Relaxed structures from a DFT study of O on N's site at the threading edge (a-type) dislocation in GaN (P63mc)

They can include metastable forms and reference structures, such as a clean host or a free molecule. Learned potentials proposed many of the starting structures, and made any amorphous part.

The defect in the perfect supercell (Ga336N335O, charge +1), relaxed in r2SCAN:
672
Lattice="17.5099 -19.2996 0 20.6935 19.2996 0 0 0 10.3674" pbc="T T T"
Ga 17.51 -17.542 0.024
Ga 15.849 -14.665 0.024
Ga 19.172 -14.664 0.024
Ga 17.51 -11.934 0.005
Ga 3.196 1.831 0.005
Ga 35.008 1.831 0.005
N 17.51 -17.452 1.946
N 15.925 -14.709 1.947
N 19.094 -14.709 1.946
N 22.281 -14.706 1.949
N 14.329 -11.951 1.949
N 20.69 -11.951 1.949
N 11.145 -11.949 1.948
N 23.875 -11.949 1.948
N 9.552 -9.191 1.948
N 12.736 -9.192 1.948
N 15.918 -9.191 1.949
N 19.102 -9.191 1.949
N 22.284 -9.192 1.948
N 25.468 -9.191 1.948
N 7.959 -6.433 1.948
N 11.143 -6.434 1.948
N 14.326 -6.434 1.948
N 17.51 -6.434 1.948
N 20.693 -6.434 1.948
N 23.877 -6.434 1.948
N 27.06 -6.434 1.948
N 30.244 -6.433 1.948
N 6.367 -3.676 1.948
N 9.551 -3.676 1.948
N 12.734 -3.676 1.948
N 15.918 -3.676 1.948
N 19.102 -3.676 1.948
N 22.285 -3.676 1.948
N 25.469 -3.677 1.948
N 28.653 -3.676 1.948
N 31.837 -3.676 1.948
N 1.591 -0.914 1.949
N 4.775 -0.918 1.949
N 7.959 -0.919 1.948
N 11.143 -0.919 1.948
N 14.326 -0.919 1.948
N 17.51 -0.919 1.948
N 20.694 -0.919 1.948
N 23.877 -0.919 1.948
N 27.061 -0.919 1.948
N 30.245 -0.919 1.948
N 33.428 -0.918 1.949
N 36.613 -0.914 1.949
N 6.367 1.838 1.949
N 9.55 1.838 1.948
N 12.734 1.838 1.948
N 15.918 1.838 1.948
N 19.102 1.838 1.948
N 22.285 1.838 1.948
N 25.469 1.838 1.948
N 28.653 1.838 1.948
N 31.837 1.838 1.949
N 7.957 4.595 1.948
N 11.142 4.595 1.948
N 14.326 4.595 1.948
N 17.51 4.596 1.948
N 20.694 4.595 1.948
N 23.878 4.595 1.948
N 27.062 4.595 1.948
N 30.246 4.595 1.948
N 33.432 4.594 1.949
N 9.55 7.352 1.948
N 12.734 7.352 1.948
N 15.918 7.353 1.948
N 19.102 7.353 1.948
N 22.286 7.353 1.948
N 25.469 7.352 1.948
N 28.654 7.352 1.948
N 11.142 10.109 1.948
N 14.326 10.11 1.948
N 17.51 10.11 1.948
N 20.694 10.11 1.948
N 23.877 10.11 1.948
N 27.061 10.109 1.948
N 15.918 12.867 1.948
N 19.102 12.868 1.948
N 22.285 12.868 1.948
N 25.469 12.867 1.948
N 17.511 15.626 1.948
N 20.694 15.626 1.948
N 23.876 15.625 1.948
N 17.51 -11.948 1.954
N 3.183 1.838 1.954
N 35.02 1.838 1.954
Ga 14.317 -15.628 2.595
Ga 17.51 -15.623 2.601
Ga 20.703 -15.628 2.595
Ga 12.73 -12.864 2.589
Ga 15.918 -12.856 2.595
Ga 19.102 -12.856 2.595
Ga 22.289 -12.864 2.589
Ga 11.141 -10.108 2.587
Ga 14.325 -10.104 2.588
Ga 17.51 -10.1 2.59
Ga 20.695 -10.104 2.588
Ga 23.879 -10.107 2.587
Ga 27.062 -10.109 2.587
Ga 9.551 -7.352 2.586
Ga 12.734 -7.35 2.587
Ga 25.469 -7.351 2.587
Ga 28.652 -7.352 2.587
Ga 15.918 -7.347 2.587
Ga 19.102 -7.347 2.587
Ga 22.286 -7.35 2.587
Ga 4.777 -4.597 2.586
Ga 7.961 -4.596 2.587
Ga 11.144 -4.595 2.587
Ga 14.327 -4.593 2.587
Ga 17.51 -4.592 2.587
Ga 20.694 -4.593 2.587
Ga 23.877 -4.594 2.587
Ga 27.06 -4.595 2.587
Ga 30.243 -4.597 2.587
Ga 3.187 -1.842 2.588
Ga 6.371 -1.841 2.587
Ga 9.554 -1.839 2.587
Ga 12.736 -1.837 2.587
Ga 15.919 -1.836 2.587
Ga 19.102 -1.836 2.587
Ga 22.285 -1.837 2.587
Ga 25.468 -1.838 2.587
Ga 28.65 -1.839 2.587
Ga 31.832 -1.841 2.587
Ga 35.016 -1.842 2.588
Ga 1.601 0.913 2.595
Ga 4.784 0.914 2.59
Ga 7.964 0.917 2.587
Ga 11.145 0.919 2.587
Ga 14.328 0.92 2.587
Ga 17.51 0.92 2.587
Ga 20.693 0.92 2.587
Ga 23.876 0.919 2.587
Ga 27.058 0.918 2.587
Ga 30.239 0.917 2.587
Ga 33.419 0.914 2.59
Ga 36.602 0.914 2.595
Ga 6.373 3.675 2.588
Ga 9.554 3.676 2.587
Ga 12.736 3.676 2.587
Ga 15.919 3.676 2.587
Ga 19.102 3.676 2.587
Ga 22.285 3.676 2.587
Ga 25.467 3.676 2.587
Ga 28.65 3.675 2.587
Ga 31.831 3.675 2.588
Ga 7.962 6.434 2.587
Ga 11.145 6.434 2.587
Ga 14.327 6.433 2.587
Ga 17.51 6.433 2.587
Ga 20.693 6.433 2.587
Ga 23.876 6.433 2.587
Ga 27.059 6.433 2.587
Ga 30.241 6.434 2.587
Ga 12.735 9.19 2.587
Ga 15.918 9.19 2.587
Ga 19.102 9.189 2.587
Ga 22.285 9.189 2.587
Ga 25.468 9.19 2.587
Ga 28.651 9.191 2.587
Ga 14.326 11.946 2.587
Ga 17.509 11.946 2.587
Ga 20.693 11.946 2.587
Ga 23.877 11.946 2.587
Ga 27.061 11.947 2.586
Ga 15.916 14.702 2.587
Ga 19.101 14.702 2.587
Ga 22.286 14.702 2.587
Ga 20.693 17.457 2.588
N 14.328 -15.623 4.546
N 20.691 -15.623 4.546
N 12.736 -12.867 4.541
N 15.918 -12.869 4.546
N 19.101 -12.869 4.546
N 22.284 -12.867 4.541
N 11.143 -10.11 4.54
N 14.327 -10.111 4.541
N 17.51 -10.11 4.542
N 20.693 -10.111 4.54
N 23.876 -10.11 4.54
N 27.06 -10.11 4.54
N 9.552 -7.353 4.54
N 12.735 -7.353 4.54
N 15.918 -7.353 4.54
N 19.102 -7.353 4.54
N 22.285 -7.353 4.54
N 25.468 -7.353 4.54
N 28.652 -7.352 4.54
N 4.775 -4.594 4.54
N 7.959 -4.595 4.54
N 11.143 -4.595 4.54
N 14.327 -4.595 4.54
N 17.51 -4.595 4.54
N 20.693 -4.596 4.54
N 23.877 -4.596 4.54
N 27.06 -4.595 4.54
N 30.244 -4.595 4.54
N 3.183 -1.837 4.54
N 6.367 -1.838 4.54
N 9.551 -1.838 4.54
N 12.735 -1.838 4.54
N 15.918 -1.838 4.54
N 19.102 -1.838 4.54
N 22.285 -1.838 4.54
N 25.469 -1.838 4.54
N 28.652 -1.838 4.54
N 31.836 -1.838 4.54
N 35.02 -1.837 4.54
N 1.59 0.92 4.545
N 4.775 0.919 4.542
N 7.959 0.919 4.54
N 11.143 0.919 4.54
N 14.326 0.919 4.54
N 17.51 0.919 4.54
N 20.693 0.919 4.54
N 23.877 0.919 4.54
N 27.061 0.919 4.54
N 30.245 0.919 4.54
N 33.429 0.919 4.542
N 36.614 0.921 4.545
N 6.366 3.676 4.54
N 9.55 3.676 4.54
N 12.734 3.676 4.54
N 15.918 3.676 4.54
N 19.102 3.676 4.54
N 22.285 3.676 4.54
N 25.469 3.676 4.54
N 28.653 3.676 4.54
N 31.837 3.676 4.541
N 7.958 6.433 4.54
N 11.142 6.433 4.54
N 14.326 6.433 4.54
N 17.51 6.434 4.54
N 20.694 6.434 4.54
N 23.877 6.433 4.54
N 27.061 6.433 4.54
N 30.245 6.433 4.54
N 12.734 9.191 4.54
N 15.918 9.191 4.54
N 19.102 9.191 4.54
N 22.285 9.191 4.54
N 25.469 9.191 4.54
N 28.653 9.19 4.54
N 14.326 11.948 4.54
N 17.51 11.948 4.54
N 20.694 11.948 4.54
N 23.877 11.948 4.54
N 27.061 11.948 4.54
N 15.918 14.705 4.54
N 19.102 14.706 4.54
N 22.285 14.706 4.54
N 20.694 17.463 4.541
N 17.51 -15.624 4.552
Ga 17.51 -17.47 5.178
Ga 15.911 -14.7 5.178
Ga 19.109 -14.7 5.178
Ga 22.293 -14.702 5.179
Ga 11.138 -11.945 5.178
Ga 14.32 -11.943 5.18
Ga 17.51 -11.94 5.18
Ga 20.699 -11.942 5.179
Ga 23.882 -11.945 5.178
Ga 9.549 -9.189 5.178
Ga 12.732 -9.187 5.178
Ga 15.917 -9.185 5.179
Ga 19.103 -9.185 5.179
Ga 22.288 -9.187 5.178
Ga 25.471 -9.189 5.178
Ga 7.959 -6.434 5.178
Ga 11.142 -6.432 5.178
Ga 14.326 -6.431 5.178
Ga 17.51 -6.43 5.179
Ga 20.695 -6.43 5.179
Ga 23.878 -6.432 5.178
Ga 27.061 -6.433 5.179
Ga 30.244 -6.434 5.178
Ga 6.369 -3.678 5.178
Ga 9.552 -3.676 5.178
Ga 12.735 -3.675 5.178
Ga 15.918 -3.674 5.179
Ga 19.102 -3.674 5.179
Ga 22.285 -3.675 5.179
Ga 25.468 -3.676 5.179
Ga 28.651 -3.677 5.179
Ga 31.834 -3.678 5.178
Ga 1.593 -0.927 5.179
Ga 4.779 -0.923 5.179
Ga 7.962 -0.92 5.178
Ga 11.145 -0.919 5.178
Ga 14.327 -0.918 5.179
Ga 17.51 -0.918 5.179
Ga 20.694 -0.918 5.179
Ga 23.876 -0.919 5.179
Ga 27.059 -0.919 5.179
Ga 30.241 -0.921 5.179
Ga 33.424 -0.923 5.179
Ga 36.61 -0.927 5.179
Ga 3.19 1.834 5.18
Ga 6.372 1.837 5.179
Ga 9.554 1.838 5.178
Ga 12.736 1.839 5.178
Ga 15.919 1.839 5.179
Ga 19.102 1.839 5.179
Ga 22.285 1.838 5.179
Ga 25.467 1.838 5.179
Ga 28.649 1.838 5.179
Ga 31.831 1.837 5.179
Ga 35.013 1.834 5.18
Ga 7.964 4.596 5.178
Ga 11.145 4.596 5.178
Ga 14.328 4.595 5.179
Ga 17.51 4.595 5.179
Ga 20.693 4.595 5.179
Ga 23.876 4.595 5.179
Ga 27.058 4.595 5.178
Ga 30.24 4.596 5.178
Ga 33.42 4.597 5.18
Ga 9.554 7.353 5.178
Ga 12.736 7.353 5.179
Ga 15.919 7.352 5.179
Ga 19.102 7.352 5.179
Ga 22.285 7.352 5.179
Ga 25.468 7.352 5.178
Ga 28.65 7.353 5.178
Ga 11.144 10.11 5.179
Ga 14.327 10.109 5.178
Ga 17.51 10.108 5.178
Ga 20.693 10.108 5.178
Ga 23.877 10.108 5.178
Ga 27.06 10.109 5.178
Ga 15.918 12.864 5.178
Ga 19.101 12.863 5.178
Ga 22.285 12.863 5.178
Ga 25.469 12.865 5.178
Ga 17.508 15.619 5.178
Ga 20.693 15.618 5.178
Ga 23.878 15.619 5.178
N 22.284 -14.705 7.134
N 11.144 -11.948 7.132
N 14.328 -11.949 7.134
N 17.51 -11.947 7.134
N 20.692 -11.949 7.134
N 23.876 -11.948 7.132
N 9.551 -9.191 7.132
N 12.735 -9.191 7.132
N 15.918 -9.191 7.133
N 19.102 -9.191 7.133
N 22.285 -9.191 7.132
N 25.468 -9.191 7.132
N 7.959 -6.433 7.132
N 11.143 -6.434 7.132
N 14.326 -6.434 7.132
N 17.51 -6.434 7.132
N 20.693 -6.434 7.132
N 23.877 -6.434 7.132
N 27.06 -6.434 7.132
N 30.244 -6.433 7.132
N 6.367 -3.676 7.132
N 9.551 -3.676 7.132
N 12.734 -3.676 7.132
N 15.918 -3.676 7.132
N 19.102 -3.676 7.132
N 22.285 -3.676 7.132
N 25.469 -3.676 7.132
N 28.653 -3.676 7.132
N 31.836 -3.676 7.132
N 1.591 -0.918 7.134
N 4.775 -0.919 7.132
N 7.959 -0.919 7.132
N 11.143 -0.919 7.132
N 14.326 -0.919 7.132
N 17.51 -0.919 7.132
N 20.694 -0.919 7.132
N 23.877 -0.919 7.132
N 27.061 -0.919 7.132
N 30.245 -0.919 7.132
N 33.428 -0.919 7.132
N 36.612 -0.917 7.134
N 3.184 1.838 7.134
N 6.367 1.838 7.132
N 9.551 1.838 7.132
N 12.734 1.838 7.132
N 15.918 1.838 7.132
N 19.102 1.838 7.132
N 22.285 1.838 7.132
N 25.469 1.838 7.132
N 28.653 1.838 7.132
N 31.836 1.838 7.133
N 35.02 1.838 7.134
N 7.958 4.595 7.132
N 11.142 4.595 7.132
N 14.326 4.595 7.132
N 17.51 4.596 7.132
N 20.694 4.595 7.132
N 23.877 4.595 7.132
N 27.061 4.595 7.132
N 30.245 4.595 7.132
N 33.43 4.595 7.134
N 9.55 7.352 7.132
N 12.734 7.352 7.132
N 15.918 7.353 7.132
N 19.102 7.353 7.132
N 22.286 7.353 7.132
N 25.469 7.352 7.132
N 28.653 7.352 7.132
N 11.142 10.109 7.132
N 14.326 10.11 7.132
N 17.51 10.11 7.132
N 20.694 10.11 7.132
N 23.877 10.11 7.132
N 27.061 10.109 7.132
N 15.918 12.867 7.132
N 19.102 12.867 7.132
N 22.285 12.867 7.132
N 25.469 12.867 7.132
N 17.51 15.624 7.132
N 20.694 15.625 7.132
N 23.877 15.624 7.132
N 17.51 -17.461 7.15
N 15.919 -14.705 7.151
N 19.101 -14.705 7.151
Ga 17.51 -15.624 7.686
Ga 14.314 -15.629 7.768
Ga 20.706 -15.629 7.767
Ga 12.73 -12.864 7.771
Ga 15.917 -12.853 7.768
Ga 19.103 -12.853 7.767
Ga 22.29 -12.864 7.77
Ga 11.141 -10.108 7.77
Ga 14.325 -10.104 7.769
Ga 17.51 -10.1 7.77
Ga 20.695 -10.103 7.769
Ga 23.879 -10.107 7.77
Ga 27.062 -10.109 7.77
Ga 9.551 -7.352 7.77
Ga 25.469 -7.351 7.77
Ga 28.652 -7.352 7.77
Ga 12.734 -7.35 7.77
Ga 15.918 -7.347 7.77
Ga 19.102 -7.347 7.77
Ga 22.286 -7.349 7.77
Ga 4.777 -4.598 7.77
Ga 7.961 -4.596 7.77
Ga 11.144 -4.595 7.77
Ga 14.327 -4.593 7.77
Ga 17.51 -4.592 7.771
Ga 20.694 -4.593 7.771
Ga 23.877 -4.594 7.771
Ga 27.06 -4.595 7.77
Ga 30.243 -4.597 7.77
Ga 3.188 -1.843 7.769
Ga 6.371 -1.841 7.77
Ga 9.554 -1.839 7.77
Ga 12.736 -1.837 7.77
Ga 15.919 -1.836 7.77
Ga 19.102 -1.836 7.771
Ga 22.285 -1.837 7.771
Ga 25.468 -1.838 7.771
Ga 28.65 -1.839 7.77
Ga 31.832 -1.841 7.77
Ga 35.015 -1.843 7.769
Ga 1.603 0.91 7.767
Ga 4.784 0.914 7.77
Ga 7.964 0.917 7.77
Ga 11.145 0.919 7.77
Ga 14.328 0.92 7.77
Ga 17.51 0.92 7.771
Ga 20.693 0.92 7.771
Ga 23.876 0.919 7.771
Ga 27.058 0.918 7.771
Ga 30.239 0.917 7.77
Ga 33.42 0.914 7.77
Ga 36.6 0.911 7.767
Ga 6.374 3.675 7.769
Ga 9.554 3.676 7.77
Ga 12.736 3.676 7.77
Ga 15.919 3.676 7.771
Ga 19.102 3.676 7.771
Ga 22.285 3.676 7.771
Ga 25.467 3.676 7.771
Ga 28.649 3.675 7.77
Ga 31.83 3.675 7.769
Ga 7.963 6.434 7.77
Ga 11.145 6.433 7.77
Ga 14.327 6.433 7.771
Ga 17.51 6.433 7.771
Ga 20.693 6.433 7.771
Ga 23.876 6.433 7.771
Ga 27.059 6.433 7.77
Ga 30.241 6.434 7.77
Ga 12.735 9.19 7.771
Ga 15.918 9.19 7.77
Ga 19.102 9.189 7.771
Ga 22.285 9.189 7.77
Ga 25.468 9.19 7.77
Ga 28.651 9.191 7.77
Ga 14.326 11.946 7.77
Ga 17.509 11.946 7.77
Ga 20.693 11.945 7.77
Ga 23.877 11.946 7.77
Ga 27.061 11.947 7.77
Ga 15.916 14.702 7.77
Ga 19.101 14.701 7.77
Ga 22.286 14.701 7.77
Ga 20.693 17.456 7.77
N 14.338 -15.63 9.725
O 17.51 -15.623 9.727
N 20.682 -15.63 9.724
N 12.739 -12.869 9.725
N 15.929 -12.874 9.725
N 19.091 -12.874 9.724
N 22.28 -12.869 9.725
N 11.145 -10.111 9.723
N 14.33 -10.112 9.723
N 17.51 -10.112 9.725
N 20.69 -10.112 9.723
N 23.875 -10.111 9.723
N 27.06 -10.11 9.724
N 9.552 -7.353 9.723
N 12.736 -7.354 9.723
N 15.919 -7.353 9.724
N 19.101 -7.353 9.724
N 22.284 -7.354 9.723
N 25.468 -7.353 9.724
N 28.652 -7.352 9.724
N 4.775 -4.594 9.723
N 7.959 -4.595 9.723
N 11.143 -4.596 9.723
N 14.327 -4.596 9.724
N 17.51 -4.595 9.724
N 20.693 -4.596 9.724
N 23.876 -4.596 9.724
N 27.06 -4.596 9.724
N 30.244 -4.595 9.724
N 3.183 -1.834 9.723
N 6.367 -1.838 9.723
N 9.551 -1.838 9.723
N 12.735 -1.838 9.724
N 15.918 -1.838 9.724
N 19.102 -1.838 9.724
N 22.285 -1.838 9.724
N 25.469 -1.838 9.724
N 28.652 -1.838 9.724
N 31.836 -1.838 9.724
N 35.02 -1.834 9.723
N 1.592 0.932 9.724
N 4.774 0.92 9.725
N 7.959 0.919 9.723
N 11.143 0.919 9.723
N 14.326 0.919 9.724
N 17.51 0.919 9.724
N 20.694 0.919 9.724
N 23.877 0.919 9.724
N 27.061 0.919 9.724
N 30.245 0.919 9.724
N 33.43 0.92 9.725
N 36.612 0.932 9.724
N 6.364 3.674 9.723
N 9.549 3.676 9.723
N 12.734 3.676 9.724
N 15.918 3.676 9.724
N 19.102 3.676 9.724
N 22.286 3.676 9.724
N 25.47 3.676 9.724
N 28.654 3.676 9.724
N 31.84 3.674 9.723
N 7.957 6.432 9.724
N 11.142 6.433 9.724
N 14.326 6.434 9.724
N 17.51 6.434 9.724
N 20.694 6.434 9.724
N 23.878 6.434 9.724
N 27.062 6.433 9.724
N 30.247 6.432 9.724
N 12.734 9.191 9.724
N 15.918 9.191 9.724
N 19.102 9.191 9.724
N 22.286 9.191 9.724
N 25.469 9.191 9.723
N 28.654 9.19 9.723
N 14.326 11.948 9.724
N 17.51 11.949 9.724
N 20.694 11.949 9.724
N 23.877 11.949 9.723
N 27.061 11.948 9.723
N 15.919 14.706 9.723
N 19.102 14.707 9.723
N 22.285 14.707 9.723
N 20.694 17.468 9.725
Ga 22.298 -14.702 10.365
Ga 11.139 -11.946 10.363
Ga 14.319 -11.938 10.365
Ga 20.702 -11.938 10.365
Ga 23.881 -11.945 10.363
Ga 9.549 -9.19 10.362
Ga 12.732 -9.187 10.362
Ga 15.918 -9.184 10.364
Ga 19.102 -9.184 10.363
Ga 22.288 -9.187 10.362
Ga 25.471 -9.189 10.362
Ga 7.959 -6.434 10.362
Ga 11.142 -6.432 10.362
Ga 14.326 -6.43 10.362
Ga 17.51 -6.429 10.363
Ga 20.694 -6.43 10.362
Ga 23.878 -6.432 10.362
Ga 27.061 -6.433 10.362
Ga 30.244 -6.434 10.362
Ga 6.369 -3.678 10.362
Ga 9.552 -3.677 10.362
Ga 12.735 -3.675 10.362
Ga 15.918 -3.674 10.362
Ga 19.102 -3.674 10.362
Ga 22.285 -3.675 10.362
Ga 25.468 -3.676 10.362
Ga 28.651 -3.677 10.362
Ga 31.834 -3.679 10.362
Ga 1.596 -0.931 10.365
Ga 4.781 -0.923 10.363
Ga 7.963 -0.921 10.362
Ga 11.145 -0.919 10.362
Ga 14.327 -0.918 10.362
Ga 17.51 -0.918 10.362
Ga 20.694 -0.918 10.362
Ga 23.876 -0.919 10.362
Ga 27.059 -0.919 10.362
Ga 30.241 -0.921 10.363
Ga 33.422 -0.923 10.364
Ga 36.607 -0.931 10.365
Ga 6.374 1.836 10.364
Ga 9.554 1.838 10.362
Ga 12.736 1.838 10.362
Ga 15.919 1.839 10.362
Ga 19.102 1.839 10.362
Ga 22.285 1.839 10.362
Ga 25.467 1.838 10.362
Ga 28.649 1.837 10.363
Ga 31.83 1.835 10.364
Ga 7.963 4.596 10.362
Ga 11.145 4.596 10.362
Ga 14.327 4.596 10.362
Ga 17.51 4.595 10.362
Ga 20.693 4.595 10.362
Ga 23.876 4.595 10.362
Ga 27.059 4.595 10.362
Ga 30.24 4.596 10.362
Ga 33.415 4.597 10.365
Ga 9.553 7.353 10.362
Ga 12.736 7.352 10.362
Ga 15.919 7.352 10.362
Ga 19.102 7.352 10.362
Ga 22.285 7.352 10.362
Ga 25.468 7.352 10.362
Ga 28.651 7.353 10.362
Ga 11.144 10.109 10.362
Ga 14.327 10.109 10.362
Ga 17.51 10.108 10.362
Ga 20.693 10.108 10.362
Ga 23.877 10.108 10.362
Ga 27.06 10.109 10.362
Ga 15.918 12.865 10.362
Ga 19.101 12.864 10.362
Ga 22.285 12.864 10.362
Ga 25.469 12.865 10.362
Ga 17.508 15.62 10.362
Ga 20.693 15.619 10.363
Ga 23.878 15.62 10.362
